Relaxed surfaces of LiPrP (P63/mmc)

Miller indices refer to the conventional cell with roughly a = 4.2 Å, c = 7.8 Å. A slab's termination, or an adsorbate's site, needn't be the most stable one. Unless it was free, the lattice is the bulk crystal's, which may come from another functional.

A (0001) slab (2 Li, 2 P and 2 Pr atoms), relaxed in RPBE with the first 3 atoms held:
6
Lattice="4.2109 0 0 -2.1055 3.6468 0 0 0 21.6005" pbc="T T F"
Pr 0 0 9.793
P 2.105 1.216 11.807
Li 0 2.431 11.807
Li 2.105 1.216 7.467
P 0 2.431 8.281
Pr 0 0 13.816

A (0001) slab (2 Li, 2 P and 2 Pr atoms), relaxed in RPBE with the first 3 atoms held:
6
Lattice="4.2109 0 0 -2.1055 3.6468 0 0 0 21.6005" pbc="T T F"
Li 2.105 1.216 6.217
P 0 2.431 7.031
Pr 0 0 8.543
Li 0 2.431 10.677
P 2.105 1.216 10.755
Pr 0 0 12.676

A (0001) slab (2 Li, 2 P and 2 Pr atoms), relaxed in RPBE with the first 3 atoms held:
6
Lattice="4.2109 0 0 -2.1055 3.6468 0 0 0 21.6005" pbc="T T F"
Pr 0 0 6.534
P 2.105 1.216 8.543
Li 0 2.431 8.543
Pr 0 0 10.719
P 0 2.431 12.231
Li 2.105 1.216 13.054

A (0001) slab with C added as an adsorbate (1 C, 6 Li, 6 P and 6 Pr atoms), relaxed in RPBE with the first 9 atoms held:
19
Lattice="0 7.2936 0 -6.3164 3.6468 0 0 0 21.6005" pbc="T T F"
Li -2.105 1.216 6.217
Li -4.211 4.862 6.217
Li 0 4.862 6.217
P -4.211 2.431 7.031
P 0 2.431 7.031
P -2.105 6.078 7.031
Pr 0 0 8.543
Pr -2.105 3.647 8.543
Pr -4.211 7.294 8.543
P -2.105 1.216 10.687
Li -4.211 2.431 10.727
Li 0 2.432 10.727
P -4.211 4.862 10.687
P 0 4.863 10.687
Li -2.105 6.078 10.684
Pr -2.105 3.86 12.71
Pr -4.026 7.187 12.71
Pr -0.185 7.187 12.71
C -2.105 6.078 13.377
